Relaxed crystal structures

BiCrO3 (R-3), relaxed in r2SCAN+U:
{"group": "R-3", "cell": {"a": 5.116, "c": 20.364}, "sites": [["Bi", "6c", 0, 0, 0.3975], ["Cr", "6c", 0, 0, 0.1666], ["O", "18f", 0.333, 0.025, 0.2208]]}

BiCrO3 (Fd-3m), relaxed in r2SCAN+U:
{"group": "Fd-3m", "origin": 2, "cell": {"a": 9.975}, "sites": [["Bi", "16d", 0.5, 0.5, 0.5], ["Cr", "16c", 0, 0, 0], ["O", "48f", 0.3265, 0.125, 0.125]]}

BiCrO3 (I-42d), relaxed in r2SCAN+U:
{"group": "I-42d", "cell": {"a": 7.117, "c": 9.973}, "sites": [["Bi", "8d", 0.4657, 0.25, 0.125], ["Cr", "8d", 1.0001, 0.25, 0.125], ["O", "8c", 0, 0, 0.2017], ["O", "16e", 0.2028, 0.1942, 0.004]]}

BiCrO3 (I-42d), relaxed in PBE+U:
{"group": "I-42d", "cell": {"a": 7.185, "c": 10.073}, "sites": [["Bi", "8d", 0.4691, 0.25, 0.125], ["Cr", "8d", 0.0002, 0.25, 0.125], ["O", "8c", 0, 0, 0.2032], ["O", "16e", 0.2038, 0.1963, 0.0035]]}

BiCrO3 (Cmcm), relaxed in r2SCAN+U:
{"group": "Cmcm", "cell": {"a": 3.163, "b": 10.074, "c": 7.463}, "sites": [["Bi", "4c", 0, 0.2702, 0.25], ["Cr", "4a", 0, 0, 0], ["O", "4c", 0, 0.9307, 0.25], ["O", "8f", 0, 0.6263, 0.4648]]}

BiCrO3 (Pnma), relaxed in r2SCAN+U:
{"group": "Pnma", "cell": {"a": 7.175, "b": 3.179, "c": 10.771}, "sites": [["Bi", "4c", -0.0136, 0.25, 0.6725], ["Cr", "4c", 0.1598, 0.25, 0.0439], ["O", "4c", 0.1721, 0.25, 0.4954], ["O", "4c", 0.3063, 0.25, 0.2], ["O", "4c", -0.0056, 0.25, 0.8978]]}

BiCrO3 (C2), relaxed in r2SCAN+U:
{"group": "C2", "cell": {"a": 11.313, "b": 8.556, "c": 8.095, "beta": 130.8}, "sites": [["Bi", "4c", 0.0082, 0, 0.2027], ["Bi", "4c", 0.1795, 0.3633, 0.2981], ["Cr", "4c", 0.1151, 0.6017, 0.9629], ["Cr", "4c", 0.1245, 0.3471, 0.7384], ["O", "4c", 0.085, 0.3664, 0.9418], ["O", "4c", 0.0983, 0.3279, 0.4759], ["O", "4c", 0.1114, 0.5999, 0.2158], ["O", "4c", 0.142, 0.5589, 0.7668], ["O", "4c", 0.1447, 0.8259, 0.0094], ["O", "4c", 0.1547, 0.109, 0.7938]]}

BiCrO3 (Pna21), relaxed in r2SCAN+U:
{"group": "Pna2_1", "cell": {"a": 5.585, "b": 5.416, "c": 7.805}, "sites": [["Bi", "4a", 0.0539, 1.0022, 0.3], ["Cr", "4a", -0.0005, 0.5007, 0.0267], ["O", "4a", 0.4749, 0.0773, 0.275], ["O", "4a", 0.3054, 0.6932, 0.0471], ["O", "4a", 0.2899, 0.7063, 0.4818]]}

BiCrO3 (C2), relaxed in PBE+U:
{"group": "C2", "cell": {"a": 11.604, "b": 8.679, "c": 8.217, "beta": 131.07}, "sites": [["Bi", "4c", 0.0024, 0, 0.1988], ["Bi", "4c", 0.1747, 0.3654, 0.2977], ["Cr", "4c", 0.1162, 0.602, 0.967], ["Cr", "4c", 0.1232, 0.3491, 0.7385], ["O", "4c", 0.086, 0.3674, 0.9435], ["O", "4c", 0.095, 0.3279, 0.4748], ["O", "4c", 0.1101, 0.6008, 0.2159], ["O", "4c", 0.1418, 0.5567, 0.7672], ["O", "4c", 0.1475, 0.8263, 0.0143], ["O", "4c", 0.1552, 0.1114, 0.7941]]}
